Relaxed surfaces of InIrO4 (Cmmm)

Miller indices refer to the conventional cell with roughly a = 6.7 Å, b = 6.7 Å, c = 3.2 Å. A slab's termination, or an adsorbate's site, needn't be the most stable one. Unless it was free, the lattice is the bulk crystal's, which may come from another functional.

A (100) slab (16 In, 16 Ir and 64 O atoms), relaxed in r2SCAN:
96
Lattice="9.1927 0 0 -0.2459 9.1958 0 0 0 26.8641" pbc="T T F"
O 0 0 7.096
O 2.237 2.299 7.121
O 4.473 4.598 7.096
O 6.71 6.897 7.121
O 6.679 0.216 8.243
O 4.755 2.088 8.243
O 8.911 2.51 8.243
O 6.987 4.382 8.243
O 1.959 4.813 8.243
O 0.036 6.686 8.243
O 4.192 7.108 8.243
O 2.268 8.98 8.243
Ir 1.122 1.155 8.258
Ir 3.351 3.443 8.258
Ir 5.595 5.753 8.258
Ir 7.825 8.041 8.258
In 4.596 0 8.513
In 6.833 2.299 8.5
In -0.123 4.598 8.513
In 2.114 6.897 8.5
O 0 0 9.486
O 2.237 2.299 9.484
O 4.473 4.598 9.486
O 6.71 6.897 9.484
O 4.596 0 10.62
O 6.833 2.299 10.62
O -0.123 4.598 10.62
O 2.114 6.897 10.62
In 0 0 11.651
In 2.237 2.299 11.656
In 4.473 4.598 11.651
In 6.71 6.897 11.656
O 2.117 0.184 11.758
Ir 5.717 1.152 11.817
O 0.125 2.123 11.758
O 4.349 2.475 11.759
Ir 7.949 3.445 11.817
O 2.356 4.414 11.758
O 6.591 4.782 11.758
Ir 0.998 5.75 11.817
O 4.598 6.721 11.759
O 8.822 7.073 11.758
Ir 3.23 8.043 11.817
O 6.829 9.012 11.758
O 4.596 0 13.012
O 6.833 2.299 12.998
O -0.123 4.598 13.012
O 2.114 6.897 12.998
O 0 0 13.852
O 2.237 2.299 13.866
O 4.473 4.598 13.852
O 6.71 6.897 13.866
Ir 1.121 1.152 15.047
Ir 3.353 3.445 15.047
Ir 5.594 5.75 15.047
Ir 7.826 8.043 15.047
O 6.714 0.184 15.106
O 4.721 2.123 15.106
O 8.945 2.475 15.106
O 6.952 4.414 15.106
O 1.995 4.782 15.106
O 0.002 6.721 15.106
O 4.226 7.073 15.106
O 2.233 9.012 15.106
In 4.596 0 15.213
In 6.833 2.299 15.208
In -0.123 4.598 15.213
In 2.114 6.897 15.208
O 0 0 16.244
O 2.237 2.299 16.244
O 4.473 4.598 16.244
O 6.71 6.897 16.244
O 4.596 0 17.378
O 6.833 2.299 17.38
O -0.123 4.598 17.378
O 2.114 6.897 17.38
In 0 0 18.351
In 2.237 2.299 18.364
In 4.473 4.598 18.351
In 6.71 6.897 18.364
O 2.082 0.216 18.621
Ir 5.718 1.155 18.606
O 0.159 2.088 18.621
O 4.315 2.51 18.621
Ir 7.948 3.443 18.606
O 2.391 4.382 18.621
O 6.556 4.813 18.621
Ir 0.999 5.753 18.606
O 4.632 6.686 18.621
O 8.788 7.108 18.621
Ir 3.228 8.041 18.606
O 6.864 8.98 18.621
O 6.833 2.299 19.743
O 2.114 6.897 19.743
O 4.596 0 19.768
O -0.123 4.598 19.768

A (111) slab (16 In, 16 Ir and 64 O atoms), relaxed in r2SCAN:
96
Lattice="10.9268 0 0 5.1631 9.8463 0 0 0 24.0086" pbc="T T F"
O 8.244 1.839 7.278
O 3.191 2.341 7.291
O 12.282 4.298 7.256
O 7.211 4.819 7.263
O 5.362 6.762 7.278
O 11.236 7.264 7.291
O 9.4 9.221 7.256
O 15.257 9.742 7.263
Ir 8.486 0.221 8.115
In 4.829 1.307 8.057
Ir 1.57 2.687 8.111
In 8.836 3.775 8.067
Ir 5.604 5.144 8.116
In 12.874 6.23 8.057
Ir 9.615 7.61 8.111
In 5.954 8.698 8.067
O 6.61 0.35 8.738
O 10.636 2.819 8.734
O 3.728 5.274 8.738
O 7.754 7.743 8.734
O 1.572 0.706 8.87
O 5.621 3.176 8.855
O 9.617 5.629 8.87
O 13.667 8.099 8.854
O 9.155 0.266 9.917
O 2.231 2.739 9.925
O 6.273 5.189 9.917
O 10.275 7.662 9.925
O 4.131 0.719 9.957
O 8.164 3.168 9.973
O 12.176 5.643 9.957
O 5.282 8.091 9.973
In 9.938 2.202 10.649
In 3.025 4.662 10.649
In 7.056 7.125 10.649
In 11.07 9.585 10.648
Ir 2.385 0.901 10.688
Ir 6.403 3.366 10.686
Ir 10.43 5.824 10.688
Ir 14.448 8.289 10.686
O 0.648 1.134 11.452
O 6.575 1.577 11.513
O 4.673 3.589 11.451
O 10.601 4.045 11.518
O 8.692 6.057 11.452
O 3.694 6.5 11.513
O 12.718 8.512 11.451
O 7.719 8.969 11.518
O 3.2 1.181 12.49
O 7.226 3.649 12.496
O 11.245 6.104 12.49
O 15.271 8.573 12.496
O 9.128 1.638 12.557
O 2.226 4.092 12.556
O 6.246 6.561 12.557
O 10.272 9.016 12.556
Ir 7.398 1.86 13.322
Ir 11.415 4.325 13.321
Ir 4.516 6.784 13.323
Ir 8.534 9.249 13.321
In 10.776 0.565 13.36
In 3.863 3.024 13.36
In 7.894 5.488 13.36
In 11.908 7.947 13.36
O 5.637 2.058 14.036
O 13.682 6.981 14.036
O 7.528 0.038 14.091
O 11.57 2.488 14.084
O 9.67 4.507 14.052
O 4.646 4.961 14.091
O 8.689 7.411 14.084
O 6.789 9.43 14.052
O 12.229 4.52 15.139
O 9.347 9.443 15.139
O 8.18 2.051 15.154
O 5.297 6.974 15.154
O 3.165 2.407 15.275
O 7.191 4.876 15.27
O 11.21 7.33 15.275
O 15.236 9.799 15.27
Ir 8.197 0.082 15.893
In 4.965 1.452 15.942
Ir 12.231 2.54 15.897
Ir 5.315 5.006 15.893
In 13.01 6.375 15.942
Ir 9.349 7.463 15.897
In 8.972 3.919 15.951
In 6.09 8.842 15.951
O 6.589 0.408 16.746
O 10.61 2.885 16.718
O 5.557 3.387 16.731
O 3.707 5.331 16.746
O 7.728 7.808 16.718
O 13.602 8.311 16.731
O 1.519 0.928 16.753
O 9.564 5.851 16.753

A (130) slab (20 In, 20 Ir and 80 O atoms), relaxed in r2SCAN:
120
Lattice="11.1179 0 0 3.6987 12.2852 0 0 0 24.7823" pbc="T T F"
O 3.544 2.292 7.467
O 4.767 5.274 7.456
O 5.393 8.434 7.467
O 6.616 11.417 7.456
O 6.657 3.042 7.991
O 7.573 6.093 7.983
O 8.506 9.184 7.991
O 9.423 12.235 7.983
Ir 3.888 0.49 8.442
Ir 4.826 3.626 8.446
Ir 5.738 6.633 8.442
Ir 6.676 9.769 8.446
O 11.037 1.79 8.543
In 1.736 2.836 8.475
O 11.919 4.711 8.541
O 12.886 7.933 8.543
In 3.586 8.979 8.475
O 13.768 10.853 8.541
In 6.905 1.28 9.264
In 7.855 4.342 9.286
In 8.755 7.422 9.264
In 9.704 10.485 9.286
O 4.85 1.905 9.487
O 6.699 8.048 9.487
O 5.761 4.985 9.56
O 7.61 11.128 9.56
O 2.466 1.02 9.7
O 3.353 3.952 9.705
O 4.316 7.163 9.7
O 5.202 10.094 9.705
O 8.895 0.679 9.839
O 10.744 6.821 9.839
O 9.788 3.76 9.942
O 11.638 9.902 9.942
Ir 10.437 1.872 10.289
Ir 11.372 4.976 10.289
Ir 12.286 8.014 10.289
Ir 13.221 11.119 10.289
O 11.059 0.027 10.725
O 7.237 2.841 10.662
O 12.037 3.082 10.678
O 8.176 5.932 10.658
O 12.909 6.17 10.725
O 9.087 8.984 10.662
O 13.886 9.224 10.678
O 10.026 12.075 10.658
In 3.863 5.547 11.163
In 5.712 11.69 11.163
In 3.082 2.43 11.333
In 4.931 8.572 11.333
O 5.027 1.842 12.039
O 5.932 4.919 12.031
O 6.876 7.984 12.039
O 7.781 11.061 12.031
O 9.924 2.01 12.183
O 10.865 5.145 12.181
O 11.773 8.152 12.183
O 12.715 11.288 12.181
Ir 6.561 3.055 12.403
Ir 7.485 6.124 12.398
Ir 8.411 9.198 12.403
Ir 9.334 12.266 12.398
O 2.259 0.972 12.601
O 3.193 4.101 12.597
O 4.108 7.115 12.601
O 5.043 10.244 12.597
O 7.196 1.191 12.774
O 8.088 4.269 12.764
O 9.045 7.334 12.774
O 9.937 10.411 12.764
In 10.055 3.68 13.424
In 11.904 9.822 13.424
In 9.263 0.569 13.607
In 11.112 6.712 13.607
O 2.064 6.089 14.047
O 3.913 12.231 14.047
O 4.96 0.19 14.147
O 1.073 3.035 14.098
O 5.875 3.266 14.146
O 6.81 6.333 14.147
O 2.922 9.177 14.098
O 7.724 9.408 14.146
Ir 1.752 1.139 14.482
Ir 2.689 4.245 14.479
Ir 3.601 7.282 14.482
Ir 4.538 10.388 14.479
O 3.331 2.354 14.837
O 5.181 8.497 14.837
O 4.236 5.435 14.945
O 6.085 11.578 14.945
O 9.77 2.169 15.09
O 10.654 5.1 15.082
O 11.62 8.311 15.09
O 12.503 11.242 15.082
O 7.372 1.141 15.232
O 9.221 7.284 15.232
O 8.248 4.226 15.299
O 10.097 10.369 15.299
In 5.254 1.775 15.513
In 6.202 4.842 15.532
In 7.103 7.918 15.514
In 8.051 10.985 15.532
O 1.2 1.4 16.22
O 2.093 4.326 16.225
O 3.049 7.543 16.22
O 3.943 10.469 16.225
Ir 8.278 2.516 16.342
In 11.388 3.287 16.264
Ir 9.219 5.638 16.338
Ir 10.127 8.658 16.342
In 13.237 9.43 16.264
Ir 11.068 11.78 16.338
O 5.54 0.034 16.831
O 6.455 3.071 16.827
O 7.389 6.177 16.831
O 8.304 9.213 16.827
O 8.339 0.848 17.328
O 9.567 3.825 17.284
O 10.188 6.991 17.328
O 11.416 9.968 17.284

A (241) slab (16 In, 16 Ir and 64 O atoms, net moment 4 μB), relaxed in r2SCAN:
96
Lattice="10.718 0 0 -5.0529 9.9033 0 0 0 25.0897" pbc="T T F"
O -0.153 3.558 6.241
O 2.915 7.687 6.535
O -4.008 9.317 7.632
O 2.234 2.845 7.693
Ir 0.361 3.734 7.881
O 3.579 5.262 7.918
O 7.471 1.383 7.977
O -0.452 5.574 7.986
O 5.479 6.967 7.98
Ir 3.66 7.227 7.99
In 2.064 0.994 8.501
In 5.678 1.007 8.751
In -2.315 5.734 8.755
O 4.268 8.911 8.817
O 3.895 0.029 8.905
O 6.605 4.94 8.942
O 0.039 2.111 9.047
Ir 6.179 8.372 9.132
O 5.024 2.965 9.185
Ir 3.261 3.878 9.151
O 1.417 4.463 9.36
O -2.684 7.7 9.355
O 2.539 7.137 9.477
In 8.65 1.197 9.609
In 0.629 6.283 9.956
O -3.587 9.795 10.291
O 2.71 2.44 10.45
O 6.752 0.415 10.456
Ir 6.138 4.034 10.494
O 4.301 4.835 10.542
O -1.24 5.584 10.533
O 8.018 3.245 10.554
Ir -1.709 8.928 10.594
O 5.586 7.476 10.739
O 0.102 8.133 10.762
In 0.728 1.811 11.201
In 3.66 6.722 11.338
O 9.594 0.872 11.468
O 4.367 0.235 11.767
O 7.152 5.145 11.795
O 1.715 6.011 11.769
O 5.557 2.911 11.943
O 0.157 3.711 11.909
Ir -1.729 4.376 11.9
O 2.968 8.593 12.01
Ir 1.129 9.339 11.958
O -2.32 7.939 12.144
In 3.646 2.183 12.43
In 6.554 7.084 12.66
O 1.802 1.327 12.945
O 7.232 0.674 13.079
O 4.643 6.355 13.147
Ir 4.018 9.831 13.132
Ir 1.21 4.891 13.19
O -0.676 5.556 13.181
O 8.484 3.255 13.321
O 3.048 4.122 13.295
O 5.833 9.032 13.323
O 0.605 8.395 13.622
In 6.54 2.545 13.752
In -1.246 7.456 13.888
O 10.097 1.134 14.327
O 4.614 1.791 14.35
Ir 1.191 0.339 14.496
O 5.899 4.431 14.547
O 2.182 6.021 14.535
O 0.722 3.683 14.557
Ir 4.062 5.232 14.595
O -3.229 6.827 14.64
O 3.447 8.852 14.633
O -1.985 9.375 14.799
In -1.147 2.983 15.133
In 1.55 8.07 15.48
O 7.661 2.129 15.612
O 2.166 1.567 15.734
O -1.935 4.803 15.73
Ir 6.938 5.389 15.939
O 5.176 6.302 15.904
Ir 4.021 0.894 15.957
O -0.557 7.156 16.042
O 3.595 4.326 16.148
O -4.413 9.237 16.185
O 5.932 0.355 16.272
In 1.796 3.533 16.335
In 4.522 8.26 16.339
In -2.582 8.272 16.589
Ir 6.539 2.039 17.1
O 4.72 2.3 17.11
O -0.067 3.693 17.103
O 2.729 7.884 17.112
O 6.621 4.005 17.171
Ir -0.879 5.533 17.208
O -2.752 6.421 17.397
O -1.564 9.853 17.457
O 7.285 1.579 18.555
O -0.366 5.708 18.848

A (421) slab (8 In, 8 Ir and 32 O atoms, net moment 0.6 μB), relaxed in r2SCAN with the first 19 atoms held:
48
Lattice="5.702 0 0 -0.1982 9.1969 0 0 0 25.4347" pbc="T T F"
Ir 4.608 1.099 10.679
O 2.796 9.139 10.965
O 5.312 4.721 11.253
In 5.409 6.833 11.357
O 5.506 8.946 11.462
O 2.319 4.528 11.75
Ir 0.706 3.371 12.036
O 4.802 2.219 12.318
O 1.409 6.99 12.609
In 1.51 9.111 12.717
O 1.809 2.035 12.825
O 4.117 6.805 13.116
Ir 2.512 5.654 13.399
O 0.899 4.497 13.685
O 3.414 0.079 13.973
In 3.511 2.192 14.077
O 3.608 4.304 14.182
O 0.223 9.083 14.47
Ir 4.312 7.926 14.756
O 0.154 6.394 6.979
O 2.748 7.031 7.628
O 2.833 4.139 7.907
Ir 1.52 5.523 7.929
In 5.434 8.012 8.142
O 0.358 3.965 8.336
O 1.556 0.222 8.421
In 1.763 2.327 8.744
O 4.336 0.187 8.901
Ir 2.641 8.099 9.228
In 4.304 4.443 9.436
O 1.093 6.79 9.413
O 4.074 6.711 9.726
O 3.532 2.498 9.876
O 0.505 2.221 10.414
O 2.712 6.81 15.015
O 5.129 2.396 15.427
O 5.373 6.519 15.617
In 4.786 4.488 15.88
O 2.134 2.259 16.087
Ir 0.504 0.892 16.226
O 4.403 9.013 16.373
In 1.503 6.631 16.674
O 2.976 4.874 16.962
O 1.349 8.728 16.971
O 0.569 4.748 17.459
Ir 1.841 3.367 17.558
O 0.424 2.053 17.76
O 2.65 3.073 19.022

A (421) slab (8 In, 8 Ir and 32 O atoms, net moment 0.1 μB), relaxed in r2SCAN with the first 19 atoms held:
48
Lattice="5.702 0 0 -0.1982 9.1969 0 0 0 24.9278" pbc="T T F"
O 2.409 6.891 10.397
Ir 0.804 5.74 10.679
O 4.893 4.583 10.965
O 1.706 0.165 11.253
In 1.803 2.278 11.357
O 1.9 4.39 11.462
O 4.217 9.169 11.75
Ir 2.604 8.012 12.036
O 0.998 6.861 12.318
O 3.505 2.435 12.609
In 3.606 4.555 12.717
O 3.707 6.676 12.825
O 0.512 2.25 13.116
Ir 4.608 1.099 13.399
O 2.796 9.139 13.685
O 5.312 4.721 13.973
In 5.409 6.833 14.077
O 5.506 8.946 14.182
O 2.319 4.528 14.47
O 1.907 2.529 7.049
O 2.277 6.464 7.018
In 2.003 4.536 7.385
O 4.553 2.337 7.735
Ir 2.878 1.301 8.043
O 1.519 0.101 8.232
O 3.733 4.798 8.564
In 3.516 6.957 8.577
O 3.873 9.028 8.636
O 0.677 4.543 9.049
Ir 4.777 3.418 9.329
O 3.162 2.336 9.628
O 5.396 7.024 9.771
In -0.131 9.139 9.884
O 0.141 2.051 10.127
Ir 0.714 3.408 14.775
O 4.824 2.216 15.096
O 1.484 7.009 15.155
In 1.506 9.107 15.395
O 1.788 1.975 15.655
O 4.139 6.792 15.876
Ir 2.481 5.672 16.118
O 0.89 4.515 16.382
In 3.492 2.489 16.688
O -0.137 8.772 16.887
O 3.503 4.444 17.127
Ir 3.869 8.321 17.11
O 2.536 7.083 17.5
O 3.387 0.689 17.817

A (021) slab (8 In, 8 Ir and 32 O atoms, net moment 0.2 μB), relaxed in r2SCAN with the first 29 atoms held:
48
Lattice="5.702 0 0 1.7081 5.4402 0 0 0 33.1016" pbc="T T F"
O 1.9 1.395 11.768
O 4.893 0.895 11.953
In 3.606 2.647 11.953
O 2.319 4.4 11.953
O 5.312 3.9 12.138
Ir 0.804 0.59 13.105
O 3.707 2.722 14.075
O 2.409 0.29 14.252
O 0.998 2.212 14.252
In 5.409 3.971 14.252
O 7.111 5.22 14.429
Ir 2.604 1.911 15.398
O 5.506 4.042 16.366
O 4.217 1.607 16.551
O 2.796 3.542 16.551
In 7.212 5.295 16.551
O 1.508 1.107 16.736
Ir 4.41 3.238 17.703
O 7.313 5.369 18.673
In 1.605 1.178 18.85
O 6.015 2.937 18.85
O 4.604 4.859 18.85
O 3.307 2.428 19.027
Ir 6.21 4.559 19.996
O 1.702 1.249 20.964
O 4.694 0.749 21.149
In 3.408 2.502 21.149
O 2.121 4.254 21.149
O 5.114 3.754 21.334
O 5.618 4.124 6.937
O 4.709 1.749 7.481
O 3.079 3.969 7.481
In 7.117 5.225 7.605
Ir 4.615 3.388 8.368
O 0.195 0.143 9.544
O 6.284 3.118 9.5
O 4.857 5.061 9.5
In 1.851 1.359 9.702
O 3.528 2.59 9.818
Ir 6.419 4.713 10.81
Ir 0.572 0.42 22.314
O 3.675 2.698 23.331
In 5.398 3.963 23.347
O 2.238 0.157 23.46
O 0.82 2.089 23.46
O 6.995 5.135 23.761
Ir 2.453 1.801 24.474
O 2.683 1.97 26.13
